Relaxed point defects in LaNb7O19 (P321)

Each is one defect in a periodic cell, named by the atoms that it adds and removes. Nearby atoms may have rearranged, and its site needn't be the most stable one. Unless it was free, the lattice is the bulk crystal's, which may come from another functional.

One O vacancy (La6Nb42O113, charge +2), loosely relaxed in r2SCAN:
161
Lattice="9.382 5.4167 0 0 10.8334 0 0 0 20.1104" pbc="T T T"
O 4.682 5.412 0
Nb 4.238 7.339 0.013
Nb 1.117 8.903 0.007
Nb 4.029 10.835 0.012
O 0.001 3.615 0.472
O 6.256 3.616 0.477
O 3.131 9.032 0.474
O 1.529 2.038 1.906
O 4.137 3.069 1.915
O 0.604 5.728 1.907
O 6.845 5.721 1.918
O 4.657 7.463 1.912
O 1.005 8.488 1.91
O 7.253 8.494 1.905
O 3.725 11.141 1.913
O 7.783 12.885 1.915
La 0.002 3.614 3.065
La 6.251 3.612 3.075
La 3.127 9.032 3.086
Nb 3.112 1.834 3.174
Nb 6.29 7.225 3.173
Nb 9.364 12.62 3.172
O 2.137 3.157 4.172
O 5.6 5.68 4.208
O 1.63 7.425 4.186
O 7.917 7.414 4.174
O 5.266 8.537 4.191
O 2.477 11.13 4.189
O 8.704 11.112 4.169
O 4.791 12.84 4.209
O 8.378 13.996 4.201
O 9.38 9.034 5.633
O 3.122 9.019 5.667
O 6.263 14.441 5.736
O 3.76 4.207 6.119
O 8.042 5.493 6.113
O 6.947 11.929 6.134
O 0.872 1.465 6.192
O 1.445 5.446 6.181
Nb 5.22 5.382 6.19
O 3.884 6.856 6.161
Nb 1.903 7.435 6.247
Nb 5.105 8.771 6.247
O 7.078 9.351 6.193
O 0.877 9.462 6.166
O 4.602 10.766 6.166
Nb 5.239 12.684 6.198
Nb 8.318 14.481 6.187
Nb 1.935 3.415 6.279
Nb 8.246 7.468 6.289
Nb 8.579 10.803 6.273
Nb 2.376 10.873 6.25
O 3.202 1.85 6.403
O 6.26 7.133 6.398
O 9.29 12.681 6.378
O 1.729 3.441 8.126
O 5.604 5.201 8.072
O 8.362 7.625 8.136
O 2.083 7.677 8.114
O 4.812 8.798 8.118
O 2.469 10.599 8.123
O 8.701 10.606 8.116
O 5.2 13.101 8.073
O 7.96 14.223 8.062
O 3.004 1.855 9.872
O 0.009 7.096 9.87
O 6.352 7.285 9.895
O 4.014 4.026 10.028
O 7.718 5.34 10.028
Nb 5.541 5.447 9.962
O 4.008 6.895 10.014
Nb 1.991 7.476 10.041
Nb 5.04 8.822 10.04
O 0.831 9.328 10.011
Nb 2.335 10.786 10.042
Nb 8.334 10.776 10.048
O 4.537 10.861 10.011
O 7.016 12.296 10.002
Nb 5.005 12.894 9.965
Nb 8.205 14.143 9.956
O 0.684 1.048 10.142
Nb 2.043 3.654 10.064
O 1.837 5.499 10.136
Nb 8.386 7.258 10.078
O 6.837 9.668 10.079
O 0.005 3.608 10.175
O 6.247 14.436 10.446
O 3.122 9.03 10.6
O 1.94 3.237 12
O 5.513 5.675 12.015
O 8.106 7.552 12.019
O 8.677 10.878 11.996
O 4.84 12.774 12.007
O 8.403 14.05 12.003
O 1.714 7.385 12.075
O 5.263 8.661 12.08
O 2.416 11.066 12.082
O 6.252 3.624 13.676
Nb 2.083 3.426 13.847
Nb 5.404 5.429 13.816
O 3.153 9.03 13.776
Nb 5.099 12.838 13.814
Nb 8.236 14.247 13.807
O 0.749 1.734 13.922
O 3.936 3.888 13.918
O 1.184 5.143 13.899
O 7.694 5.462 13.916
Nb 2.08 7.325 13.868
Nb 8.18 7.291 13.863
Nb 5.226 9.022 13.874
O 7.385 9.317 13.932
Nb 2.134 10.82 13.871
Nb 8.499 10.926 13.85
O 7.165 12.311 13.926
O 3.673 6.375 14.017
O 0.603 9.764 14.013
O 5.091 10.868 14.04
O 0.101 7.297 14.404
O 6.123 7.252 14.403
O 3.157 12.508 14.413
O 1.635 3.403 15.879
O 5.594 5.136 15.908
O 2.141 7.691 15.935
O 8.381 7.72 15.874
O 4.793 8.847 15.924
O 2.463 10.554 15.928
O 8.735 10.552 15.885
O 5.274 13.115 15.913
O 7.911 14.266 15.912
Nb 0.004 3.62 16.933
Nb 6.26 3.614 16.909
Nb 3.137 9.031 16.945
La 6.227 7.212 17.041
La 0.01 7.254 17.038
La 3.153 12.622 17.034
O 1.007 2.341 18.174
O 4.659 3.376 18.191
O 0.595 5.119 18.175
O 6.845 5.119 18.194
O 4.135 7.76 18.195
O 1.533 8.799 18.195
O 7.782 8.786 18.174
O 3.725 10.534 18.196
O 7.262 13.179 18.19
O 0.007 7.229 19.622
O 6.251 7.229 19.626
O 3.13 12.636 19.623
Nb 1.116 1.934 20.097
Nb 4.251 3.471 20.097
O 2.352 4.072 20.097
Nb 0.89 5.417 20.101
Nb 7.139 5.418 20.1
O 2.352 6.753 20.103
O 8.598 6.773 20.101
Nb 7.377 8.897 20.096
O 5.499 9.516 20.103
O 1.542 10.84 20.106
O 7.823 10.838 20.1
O 5.482 12.191 20.106
Nb 7.376 12.775 20.096
O 8.606 14.917 20.105

One O vacancy (La6Nb42O113, charge +1, atomic moments summing to 0.8 μB), loosely relaxed in r2SCAN:
161
Lattice="9.382 5.4167 0 0 10.8334 0 0 0 20.1104" pbc="T T T"
Nb 4.239 7.34 0.01
Nb 1.117 8.9 0.007
Nb 4.025 10.836 0.008
O 0 3.615 0.475
O 6.255 3.616 0.476
O 3.131 9.032 0.471
O 1.529 2.036 1.908
O 4.138 3.065 1.914
O 0.604 5.73 1.91
O 6.84 5.722 1.915
O 4.657 7.462 1.91
O 1.005 8.49 1.909
O 7.252 8.495 1.908
O 3.725 11.14 1.912
O 7.786 12.889 1.913
La 0.001 3.614 3.065
La 6.252 3.613 3.072
La 3.128 9.03 3.086
Nb 3.115 1.831 3.18
Nb 6.286 7.226 3.183
Nb 9.364 12.621 3.18
O 2.138 3.159 4.168
O 5.598 5.678 4.206
O 1.632 7.423 4.185
O 7.921 7.408 4.17
O 5.267 8.54 4.189
O 2.477 11.128 4.188
O 8.7 11.111 4.168
O 4.794 12.84 4.208
O 8.375 13.995 4.203
O 9.381 9.033 5.632
O 3.123 9.022 5.673
O 6.26 14.442 5.735
O 3.756 4.213 6.114
O 8.041 5.489 6.121
O 6.953 11.936 6.137
O 0.872 1.464 6.191
O 1.438 5.447 6.183
Nb 5.22 5.382 6.2
O 3.887 6.861 6.166
O 7.081 9.349 6.198
O 0.877 9.458 6.168
O 4.604 10.766 6.165
Nb 5.24 12.679 6.206
Nb 8.31 14.476 6.198
Nb 1.935 3.418 6.278
Nb 1.903 7.443 6.26
Nb 8.247 7.466 6.29
Nb 5.104 8.768 6.266
Nb 8.581 10.801 6.282
Nb 2.373 10.873 6.261
O 3.202 1.852 6.393
O 6.26 7.131 6.389
O 9.291 12.682 6.375
O 1.735 3.442 8.121
O 5.597 5.194 8.068
O 8.363 7.621 8.13
O 2.082 7.672 8.116
O 4.819 8.802 8.121
O 2.474 10.605 8.122
O 8.698 10.61 8.12
O 5.202 13.095 8.072
O 7.956 14.219 8.063
O 3.003 1.852 9.854
O 0.011 7.098 9.852
O 6.349 7.281 9.862
O 4.012 4.025 10.024
O 7.715 5.339 10.024
Nb 5.54 5.444 9.974
O 4.004 6.894 10.008
O 0.833 9.33 9.999
O 4.548 10.86 10.007
O 7.021 12.288 10.012
Nb 5.005 12.882 9.978
Nb 8.206 14.142 9.97
O 0.677 1.045 10.143
O 0.009 3.601 10.143
Nb 2.045 3.649 10.07
O 1.835 5.495 10.133
Nb 8.377 7.26 10.085
Nb 1.994 7.472 10.062
Nb 5.051 8.822 10.069
O 6.851 9.661 10.087
Nb 2.326 10.788 10.059
Nb 8.349 10.778 10.068
O 6.247 14.429 10.431
O 3.124 9.033 10.582
O 1.907 3.228 11.99
O 5.512 5.672 11.995
O 8.094 7.582 11.999
O 8.742 10.854 11.988
O 4.828 12.782 11.994
O 8.407 14.052 11.99
O 1.71 7.407 12.066
O 5.252 8.643 12.071
O 2.433 11.063 12.069
O 6.256 3.62 13.666
Nb 2.003 3.382 13.849
Nb 5.419 5.424 13.808
O 3.142 9.019 13.782
Nb 5.097 12.849 13.809
Nb 8.234 14.255 13.803
O 0.762 1.633 13.933
O 3.922 3.898 13.915
O 1.308 5.252 13.925
O 7.692 5.48 13.903
Nb 2.074 7.278 13.868
Nb 8.179 7.39 13.862
Nb 5.206 9.027 13.879
O 7.297 9.351 13.945
Nb 2.133 10.816 13.869
Nb 8.576 10.886 13.855
O 7.164 12.285 13.898
O 3.73 6.431 14.007
O 0.614 9.735 14.003
O 5.028 10.873 14.023
O 0.089 7.297 14.42
O 6.131 7.259 14.415
O 3.148 12.522 14.415
O 1.634 3.398 15.897
O 5.583 5.132 15.913
O 2.15 7.679 15.934
O 8.377 7.722 15.893
O 4.798 8.864 15.935
O 2.451 10.554 15.933
O 8.746 10.554 15.896
O 5.281 13.105 15.916
O 7.91 14.276 15.913
Nb 0.002 3.616 16.934
Nb 6.258 3.614 16.896
Nb 3.132 9.03 16.931
La 6.228 7.213 17.024
La 0.006 7.255 17.021
La 3.152 12.625 17.02
O 1.007 2.342 18.184
O 4.657 3.375 18.192
O 0.591 5.121 18.184
O 6.843 5.119 18.195
O 4.132 7.76 18.195
O 1.532 8.797 18.194
O 7.781 8.788 18.185
O 3.721 10.533 18.197
O 7.263 13.179 18.191
O 0.007 7.229 19.625
O 6.25 7.23 19.63
O 3.128 12.636 19.627
Nb 1.115 1.932 20.101
Nb 4.251 3.469 20.095
O 2.353 4.074 20.102
Nb 0.89 5.416 20.103
O 4.68 5.412 20.108
Nb 7.137 5.418 20.099
O 2.352 6.754 20.105
O 8.599 6.77 20.105
Nb 7.374 8.899 20.101
O 5.499 9.519 20.104
O 1.542 10.837 20.108
O 7.821 10.84 20.106
O 5.481 12.192 20.104
Nb 7.376 12.777 20.094
O 8.606 14.916 20.103

One O vacancy (La6Nb42O113), loosely relaxed in r2SCAN:
161
Lattice="9.382 5.4167 0 0 10.8334 0 0 0 20.1104" pbc="T T T"
O 4.68 5.422 0.009
O 8.604 6.764 -0.001
O 1.551 10.833 0.002
O 7.809 10.835 -0.001
O 5.476 12.182 0.005
O 8.612 14.914 0.005
O 0.002 3.613 0.474
O 6.254 3.616 0.479
O 3.129 9.033 0.479
O 1.53 2.046 1.91
O 4.124 3.076 1.912
O 0.598 5.722 1.912
O 6.855 5.73 1.914
O 4.655 7.476 1.916
O 1.015 8.483 1.916
O 7.259 8.49 1.909
O 3.714 11.134 1.917
O 7.786 12.871 1.912
La 6.255 3.613 3.06
La 3.127 9.03 3.079
La 9.38 9.028 3.086
Nb 6.249 7.215 3.184
Nb 3.147 12.64 3.178
Nb 9.374 12.653 3.185
O 2.139 3.125 4.184
O 5.578 5.695 4.166
O 1.67 7.424 4.206
O 7.891 7.417 4.184
O 5.25 8.58 4.205
O 2.468 11.094 4.208
O 8.729 11.126 4.184
O 4.789 12.827 4.169
O 8.392 13.99 4.169
O 6.255 3.617 5.618
O 3.133 9.025 5.74
O 9.378 9.022 5.675
O 3.823 6.513 6.117
O 0.625 9.64 6.116
O 4.925 10.903 6.111
O 0.769 1.45 6.173
O 3.956 3.935 6.178
O 1.474 5.353 6.169
O 7.692 5.444 6.183
Nb 2.11 7.265 6.217
Nb 5.182 9.054 6.212
O 7.133 9.447 6.18
Nb 2.1 10.801 6.21
O 7.122 12.297 6.185
Nb 1.975 3.345 6.271
Nb 5.444 5.38 6.263
Nb 8.156 7.453 6.286
Nb 8.638 10.87 6.284
Nb 5.131 12.876 6.272
Nb 8.19 14.263 6.269
O 0.079 7.28 6.393
O 6.153 7.262 6.381
O 3.143 12.539 6.393
O 1.735 3.392 8.109
O 5.593 5.184 8.112
O 8.324 7.633 8.115
O 2.13 7.675 8.074
O 4.81 8.847 8.072
O 2.454 10.574 8.074
O 8.714 10.633 8.114
O 5.217 13.099 8.119
O 7.947 14.23 8.115
O 3.014 1.857 9.827
O 0.002 7.106 9.823
O 6.349 7.272 9.824
O 4.01 6.896 10.001
Nb 1.979 7.483 9.998
Nb 5.048 8.808 9.993
O 0.831 9.331 9.995
O 6.851 9.654 10.04
Nb 2.344 10.794 9.988
O 4.547 10.863 9.997
O 7.014 12.284 10.049
O 0.687 1.055 10.071
O 0.008 3.602 10.149
Nb 2.044 3.654 10.054
O 4.007 4.035 10.05
O 7.723 5.339 10.06
O 1.824 5.499 10.051
Nb 5.53 5.453 10.067
Nb 8.381 7.258 10.079
Nb 8.34 10.776 10.068
Nb 5.003 12.872 10.073
Nb 8.216 14.147 10.074
O 3.125 9.033 10.522
O 6.245 14.432 10.47
O 1.93 3.238 11.974
O 5.528 5.714 12.012
O 1.745 7.377 12.026
O 8.082 7.557 11.983
O 5.255 8.686 12.03
O 8.737 10.874 11.978
O 2.401 11.046 12.028
O 4.781 12.778 12.014
O 8.436 14.013 12.012
O 6.259 3.622 13.596
Nb 1.903 3.336 13.841
Nb 5.412 5.407 13.849
Nb 2.06 7.27 13.834
O 3.137 9.012 13.778
Nb 5.198 9.019 13.837
Nb 2.15 10.816 13.83
O 0.761 1.583 13.924
O 1.344 5.274 13.923
O 7.692 5.473 13.94
Nb 8.189 7.49 13.861
O 7.261 9.369 13.942
Nb 8.649 10.828 13.857
O 7.152 12.289 13.93
Nb 5.113 12.858 13.854
Nb 8.226 14.276 13.852
O 3.936 3.9 13.96
O 3.75 6.466 13.996
O 0.638 9.7 13.988
O 4.971 10.872 14.006
O 0.094 7.282 14.432
O 6.137 7.274 14.42
O 3.126 12.527 14.417
O 1.666 3.416 15.935
O 5.594 5.129 15.924
O 2.164 7.657 15.942
O 8.378 7.686 15.929
O 4.807 8.887 15.943
O 2.429 10.555 15.938
O 8.714 10.57 15.933
O 5.28 13.108 15.929
O 7.905 14.269 15.924
Nb 0.004 3.615 16.906
Nb 6.258 3.614 16.926
Nb 3.132 9.029 16.883
La 0.009 7.236 17.018
La 6.24 7.227 17.018
La 3.133 12.631 17.016
O 1.002 2.342 18.194
O 4.653 3.381 18.197
O 0.592 5.114 18.193
O 6.847 5.119 18.199
O 4.128 7.76 18.195
O 1.532 8.801 18.195
O 7.786 8.79 18.193
O 3.72 10.53 18.198
O 7.261 13.176 18.198
O 3.129 1.809 19.631
O 0.002 7.226 19.629
O 6.254 7.226 19.63
Nb 1.117 1.933 20.104
Nb 4.243 3.484 20.101
O 2.36 4.09 20.105
Nb 0.885 5.417 20.107
Nb 7.15 5.417 20.105
O 2.349 6.769 20.107
Nb 4.243 7.355 20.101
Nb 1.125 8.892 20.098
Nb 7.378 8.891 20.102
O 5.486 9.503 20.104
Nb 4.016 10.831 20.097
Nb 7.368 12.763 20.104

One O vacancy (La6Nb42O113, charge +2), relaxed in HSE06:
161
Lattice="9.382 5.4167 0 0 10.8334 0 0 0 20.1104" pbc="T T T"
O 4.669 5.411 0.001
Nb 4.232 7.33 0.009
Nb 1.112 8.911 0.005
Nb 4.038 10.834 0.008
O 8.613 14.932 -0.001
O 0.001 3.615 0.456
O 6.256 3.617 0.468
O 3.131 9.033 0.454
O 1.543 2.056 1.89
O 4.15 3.047 1.91
O 0.582 5.73 1.891
O 6.819 5.722 1.911
O 4.668 7.486 1.894
O 1.021 8.467 1.895
O 7.262 8.475 1.891
O 3.701 11.138 1.898
O 7.798 12.907 1.908
La 0.002 3.614 3.052
La 6.254 3.613 3.067
La 3.128 9.03 3.076
Nb 3.112 1.837 3.161
Nb 6.293 7.223 3.162
Nb 9.363 12.615 3.16
O 2.126 3.124 4.174
O 5.621 5.681 4.221
O 7.895 7.438 4.174
O 1.607 7.453 4.195
O 5.253 8.501 4.199
O 2.517 11.134 4.196
O 8.741 11.117 4.171
O 4.78 12.86 4.22
O 8.368 13.971 4.217
O 0 3.615 5.669
O 3.124 9.022 5.704
O 6.26 14.442 5.78
O 3.744 4.229 6.1
O 8.059 5.489 6.099
O 6.949 11.922 6.107
O 0.882 1.473 6.194
O 1.423 5.45 6.186
Nb 5.196 5.387 6.18
O 3.881 6.861 6.158
Nb 1.894 7.44 6.245
Nb 5.113 8.76 6.247
O 7.084 9.336 6.197
O 0.882 9.461 6.158
O 4.606 10.76 6.161
Nb 2.378 10.883 6.246
Nb 5.251 12.656 6.182
Nb 8.328 14.493 6.176
Nb 1.938 3.411 6.287
Nb 8.242 7.464 6.295
Nb 8.587 10.807 6.285
O 3.209 1.852 6.394
O 6.259 7.126 6.394
O 9.29 12.686 6.384
O 1.775 3.448 8.123
O 5.556 5.235 8.075
O 2.071 7.64 8.111
O 8.347 7.582 8.132
O 4.856 8.806 8.115
O 2.445 10.631 8.116
O 8.663 10.641 8.118
O 5.191 13.039 8.074
O 8.011 14.24 8.07
O 3.001 1.856 9.926
Nb 5.55 5.451 9.949
O 0.008 7.091 9.929
O 6.357 7.285 9.947
Nb 4.998 12.894 9.949
Nb 8.206 14.134 9.944
O 4.021 4.009 10.034
O 7.7 5.341 10.035
O 4.022 6.917 10.018
Nb 1.985 7.485 10.032
Nb 5.039 8.81 10.035
O 0.842 9.304 10.012
Nb 2.346 10.79 10.03
O 4.514 10.863 10.014
O 7.024 12.304 10.014
O 0.676 1.03 10.116
O 0.005 3.605 10.148
Nb 2.052 3.678 10.07
O 1.854 5.502 10.109
Nb 8.404 7.244 10.082
O 6.828 9.676 10.076
Nb 8.309 10.771 10.061
O 6.248 14.433 10.38
O 3.123 9.032 10.55
O 1.941 3.276 12.003
O 5.47 5.633 12.026
O 8.136 7.53 12.022
O 8.653 10.859 12.005
O 4.894 12.761 12.018
O 8.39 14.103 12.016
O 1.786 7.359 12.079
O 5.245 8.729 12.086
O 2.351 11.017 12.085
O 6.251 3.623 13.707
Nb 2.083 3.42 13.842
Nb 5.4 5.422 13.814
O 3.149 9.036 13.781
Nb 8.5 10.929 13.848
Nb 5.105 12.836 13.81
Nb 8.232 14.253 13.806
O 0.738 1.75 13.916
O 3.934 3.87 13.919
O 1.166 5.116 13.896
O 7.669 5.475 13.917
Nb 2.105 7.325 13.868
Nb 8.174 7.294 13.858
Nb 5.225 9.044 13.875
O 7.399 9.315 13.926
Nb 2.109 10.813 13.871
O 7.186 12.321 13.924
O 3.668 6.364 14.053
O 0.582 9.784 14.05
O 5.115 10.872 14.071
O 0.117 7.301 14.365
O 6.112 7.26 14.368
O 3.155 12.495 14.376
O 1.62 3.381 15.871
O 5.615 5.135 15.918
O 2.128 7.721 15.935
O 8.372 7.738 15.864
O 4.772 8.825 15.92
O 8.754 10.548 15.877
O 2.489 10.553 15.926
O 5.261 13.135 15.922
O 7.898 14.245 15.92
Nb 0.001 3.617 16.919
Nb 3.135 9.034 16.944
Nb 6.26 14.446 16.902
La 6.224 7.216 17.045
La 0.013 7.257 17.04
La 3.151 12.62 17.039
O 1.017 2.367 18.186
O 4.669 3.36 18.21
O 0.572 5.116 18.181
O 6.826 5.12 18.211
O 4.147 7.784 18.209
O 1.543 8.783 18.209
O 7.797 8.77 18.183
O 3.706 10.537 18.208
O 7.274 13.201 18.21
O 0.009 7.23 19.635
O 6.25 7.231 19.641
O 3.129 12.636 19.639
Nb 1.109 1.925 20.089
Nb 4.248 3.476 20.094
O 2.362 4.089 20.098
Nb 0.897 5.413 20.091
Nb 7.145 5.417 20.096
O 2.359 6.737 20.099
O 8.605 6.761 20.101
Nb 7.373 8.905 20.09
O 5.514 9.538 20.101
O 1.523 10.842 20.104
O 7.811 10.84 20.098
O 5.49 12.182 20.108
Nb 7.372 12.768 20.094

One O vacancy (La6Nb42O113), loosely relaxed in HSE06:
161
Lattice="9.382 5.4167 0 0 10.8334 0 0 0 20.1104" pbc="T T T"
Nb 1.114 1.924 0.001
Nb 0.891 5.419 0
O 4.662 5.423 0.008
Nb 7.37 8.895 -0.001
O 5.494 9.519 0
O 1.539 10.834 0.002
O 5.484 12.166 0.006
O 8.626 14.937 0.007
O 0.001 3.614 0.461
O 6.255 3.615 0.47
O 3.128 9.033 0.472
O 1.539 2.069 1.896
O 4.132 3.058 1.901
O 0.572 5.72 1.897
O 6.835 5.731 1.902
O 4.666 7.496 1.908
O 1.027 8.462 1.909
O 7.273 8.47 1.897
O 3.688 11.134 1.912
O 7.796 12.887 1.9
La 6.255 3.615 3.058
La 3.126 9.03 3.079
La 9.38 9.029 3.092
Nb 6.246 7.209 3.183
Nb 3.149 12.643 3.18
Nb 9.37 12.654 3.184
O 2.128 3.095 4.192
O 5.605 5.699 4.168
O 1.658 7.438 4.215
O 7.869 7.442 4.19
O 5.241 8.561 4.215
O 2.482 11.096 4.218
O 8.759 11.131 4.188
O 4.771 12.847 4.169
O 8.382 13.965 4.169
O 6.255 3.616 5.653
O 9.377 9.022 5.724
O 3.13 9.025 5.776
O 3.819 6.494 6.09
O 0.606 9.659 6.092
O 4.942 10.907 6.089
O 0.763 1.457 6.177
O 3.965 3.916 6.187
O 1.469 5.347 6.172
O 7.667 5.444 6.192
Nb 2.126 7.236 6.201
Nb 5.195 9.077 6.198
O 7.137 9.446 6.176
Nb 2.068 10.802 6.196
O 7.132 12.313 6.192
Nb 1.977 3.331 6.287
Nb 5.451 5.382 6.278
Nb 8.14 7.456 6.294
Nb 8.644 10.882 6.295
Nb 5.125 12.879 6.283
Nb 8.189 14.255 6.28
O 0.088 7.284 6.381
O 6.144 7.268 6.376
O 3.14 12.529 6.382
O 1.779 3.398 8.111
O 5.55 5.22 8.113
O 2.128 7.618 8.069
O 8.304 7.601 8.112
O 4.858 8.875 8.069
O 2.408 10.602 8.07
O 8.687 10.667 8.113
O 5.203 13.042 8.117
O 8.002 14.246 8.114
O 3.008 1.861 9.873
O 0.004 7.098 9.867
O 6.36 7.277 9.865
O 0.683 1.038 10.049
O 1.842 5.504 10.042
O 4.032 6.914 10.006
Nb 1.975 7.491 9.974
Nb 5.047 8.799 9.971
O 0.838 9.304 10.001
O 6.841 9.664 10.036
Nb 2.354 10.799 9.965
O 4.521 10.873 10
O 0.009 3.603 10.118
Nb 2.054 3.682 10.068
O 4.015 4.022 10.067
O 7.71 5.339 10.068
Nb 5.543 5.465 10.077
Nb 8.405 7.243 10.084
Nb 8.313 10.771 10.079
O 7.022 12.294 10.06
Nb 4.991 12.876 10.082
Nb 8.222 14.135 10.082
O 3.128 9.035 10.446
O 6.248 14.432 10.38
O 1.927 3.274 11.976
O 5.502 5.663 12.015
O 1.821 7.354 12.024
O 8.116 7.534 11.981
O 5.235 8.752 12.027
O 8.706 10.859 11.978
O 2.34 10.995 12.027
O 4.848 12.773 12.016
O 8.41 14.066 12.013
O 6.261 3.618 13.639
Nb 1.901 3.33 13.839
Nb 2.092 7.256 13.823
O 3.134 9.017 13.777
Nb 5.194 9.043 13.824
Nb 2.116 10.806 13.82
O 0.754 1.605 13.912
O 1.334 5.26 13.911
Nb 5.42 5.398 13.856
O 7.66 5.471 13.943
Nb 8.185 7.497 13.855
O 7.279 9.361 13.923
Nb 8.66 10.825 13.853
O 7.169 12.312 13.937
Nb 5.118 12.859 13.861
Nb 8.219 14.273 13.859
O 3.953 3.879 13.953
O 3.752 6.443 14.024
O 0.609 9.724 14.02
O 5.006 10.878 14.028
O 0.114 7.283 14.383
O 6.13 7.287 14.375
O 3.123 12.512 14.373
O 1.638 3.388 15.917
O 5.621 5.125 15.925
O 2.153 7.686 15.937
O 8.369 7.72 15.913
O 4.785 8.861 15.934
O 2.458 10.55 15.933
O 8.75 10.558 15.916
O 5.266 13.133 15.93
O 7.889 14.243 15.925
Nb 0.002 3.613 16.92
Nb 6.258 3.613 16.937
Nb 3.131 9.03 16.886
La 0.016 7.233 17.017
La 6.239 7.232 17.017
La 3.129 12.627 17.017
O 1.021 2.37 18.206
O 4.664 3.357 18.211
O 0.564 5.119 18.201
O 6.825 5.122 18.212
O 4.146 7.783 18.212
O 1.54 8.778 18.211
O 7.796 8.766 18.202
O 3.7 10.537 18.214
O 7.277 13.198 18.213
O 3.129 1.811 19.645
O 0 7.227 19.643
O 6.256 7.225 19.644
Nb 4.236 3.494 20.103
O 2.369 4.11 20.103
Nb 7.161 5.416 20.106
O 2.356 6.759 20.107
O 8.613 6.752 20.104
Nb 4.238 7.349 20.102
Nb 1.121 8.895 20.102
Nb 4.019 10.831 20.101
O 7.793 10.833 20.103
Nb 7.36 12.748 20.105

One O vacancy (La6Nb42O113, charge +1, atomic moments summing to 0.8 μB), loosely relaxed in HSE06:
161
Lattice="9.382 5.4167 0 0 10.8334 0 0 0 20.1104" pbc="T T T"
O 4.666 5.411 0.001
Nb 4.232 7.33 0.007
Nb 1.112 8.905 0.007
Nb 4.033 10.835 0.005
O 5.487 12.181 -0.002
O 8.614 14.932 0
O 0 3.614 0.462
O 6.255 3.616 0.471
O 3.13 9.032 0.456
O 1.541 2.053 1.892
O 4.151 3.046 1.908
O 0.583 5.731 1.893
O 6.816 5.721 1.909
O 4.666 7.485 1.894
O 1.021 8.469 1.896
O 7.26 8.476 1.893
O 3.699 11.137 1.897
O 7.798 12.91 1.908
La 0.001 3.615 3.055
La 6.253 3.613 3.069
La 3.129 9.03 3.08
Nb 3.116 1.832 3.173
Nb 6.287 7.224 3.175
Nb 9.365 12.617 3.174
O 2.127 3.129 4.165
O 5.618 5.679 4.216
O 7.901 7.432 4.166
O 1.611 7.451 4.191
O 5.254 8.507 4.194
O 2.512 11.131 4.192
O 8.734 11.116 4.166
O 4.784 12.857 4.216
O 8.367 13.975 4.214
O 0.001 3.616 5.665
O 3.124 9.023 5.708
O 6.26 14.442 5.779
O 3.742 4.231 6.092
O 8.06 5.49 6.097
O 6.951 11.92 6.107
O 0.885 1.474 6.191
O 1.421 5.45 6.187
Nb 5.195 5.384 6.188
O 3.883 6.865 6.161
O 7.086 9.334 6.196
O 0.883 9.459 6.162
O 4.605 10.761 6.16
Nb 5.255 12.655 6.192
Nb 8.326 14.495 6.186
Nb 1.937 3.412 6.287
Nb 1.894 7.445 6.263
Nb 8.243 7.466 6.295
Nb 5.109 8.758 6.267
Nb 8.589 10.804 6.292
Nb 2.382 10.882 6.261
O 3.212 1.855 6.381
O 6.26 7.123 6.381
O 9.288 12.686 6.373
O 1.784 3.448 8.117
O 5.547 5.23 8.071
O 2.071 7.636 8.111
O 8.346 7.578 8.123
O 4.863 8.811 8.115
O 2.447 10.637 8.117
O 8.661 10.646 8.117
O 5.195 13.032 8.072
O 8.012 14.244 8.067
O 3.001 1.856 9.908
O 0.011 7.094 9.905
O 6.356 7.284 9.91
O 4.017 4.008 10.037
O 7.698 5.343 10.033
Nb 5.544 5.452 9.96
O 4.02 6.913 10.017
O 0.84 9.309 10.011
O 4.527 10.866 10.014
O 7.031 12.299 10.023
Nb 5 12.885 9.963
Nb 8.208 14.136 9.958
O 0.672 1.03 10.109
O 0.008 3.601 10.11
Nb 2.053 3.674 10.078
O 1.848 5.499 10.098
Nb 8.396 7.248 10.089
Nb 1.985 7.482 10.059
Nb 5.051 8.815 10.065
O 6.84 9.673 10.079
Nb 2.337 10.796 10.054
Nb 8.324 10.772 10.081
O 6.248 14.431 10.361
O 3.126 9.036 10.515
O 1.898 3.276 11.994
O 5.477 5.629 12.004
O 8.133 7.561 12.002
O 8.715 10.833 11.994
O 4.891 12.767 12.003
O 8.39 14.104 12
O 1.788 7.376 12.068
O 5.233 8.716 12.071
O 2.369 11.012 12.071
O 6.256 3.617 13.713
Nb 2.009 3.373 13.847
Nb 5.425 5.416 13.803
O 3.136 9.022 13.789
Nb 5.101 12.849 13.805
Nb 8.228 14.255 13.8
O 0.755 1.654 13.928
O 3.927 3.874 13.91
O 1.299 5.241 13.925
O 7.662 5.491 13.905
Nb 2.102 7.256 13.871
Nb 8.167 7.393 13.858
Nb 5.199 9.051 13.878
O 7.312 9.343 13.936
Nb 2.101 10.804 13.87
Nb 8.58 10.893 13.855
O 7.184 12.297 13.901
O 3.733 6.412 14.048
O 0.586 9.759 14.043
O 5.05 10.876 14.056
O 0.104 7.301 14.38
O 6.122 7.27 14.376
O 3.144 12.508 14.376
O 1.616 3.379 15.886
O 5.608 5.132 15.925
O 2.137 7.706 15.932
O 8.37 7.742 15.886
O 4.776 8.839 15.93
O 8.768 10.546 15.887
O 2.477 10.551 15.93
O 5.265 13.124 15.927
O 7.897 14.25 15.925
Nb 0 3.613 16.928
Nb 6.257 3.612 16.894
Nb 3.129 9.03 16.932
La 6.225 7.213 17.028
La 0.005 7.254 17.026
La 3.152 12.624 17.025
O 1.02 2.368 18.195
O 4.666 3.357 18.213
O 0.566 5.12 18.191
O 6.824 5.12 18.215
O 4.147 7.783 18.209
O 1.54 8.776 18.206
O 7.793 8.769 18.194
O 3.701 10.538 18.208
O 7.275 13.2 18.213
O 0.007 7.229 19.638
O 6.25 7.23 19.643
O 3.127 12.637 19.64
Nb 1.108 1.921 20.097
Nb 4.246 3.475 20.095
O 2.363 4.092 20.104
Nb 0.897 5.413 20.097
Nb 7.144 5.416 20.098
O 2.358 6.74 20.1
O 8.606 6.757 20.105
Nb 7.368 8.907 20.097
O 5.51 9.538 20.101
O 1.523 10.838 20.103
O 7.806 10.84 20.106
Nb 7.37 12.769 20.096
